Relaxed crystal structures

Fe2Ti2O7 (P-1), relaxed in r2SCAN+U:
{"group": "P-1", "cell": {"a": 5.623, "b": 7.061, "c": 6.836, "alpha": 64.73, "beta": 104.04, "gamma": 108.6}, "sites": [["Ti", "2i", 0.2212, 0.097, 0.1232], ["Fe", "2i", 0.2239, 0.5915, 0.1341], ["Ti", "2i", 0.6975, 0.2448, 0.4032], ["Fe", "2i", 0.6936, 0.7463, 0.3998], ["O", "2i", 0.0962, 0.8522, 0.0257], ["O", "2i", 0.5848, 0.7405, 0.1088], ["O", "2i", 0.8608, 0.4139, 0.1654], ["O", "2i", 0.3347, 0.298, 0.275], ["O", "2i", 0.5262, 0.9879, 0.3246], ["O", "2i", 0.0481, 0.8742, 0.3981], ["O", "2i", 0.2941, 0.5669, 0.4487]]}
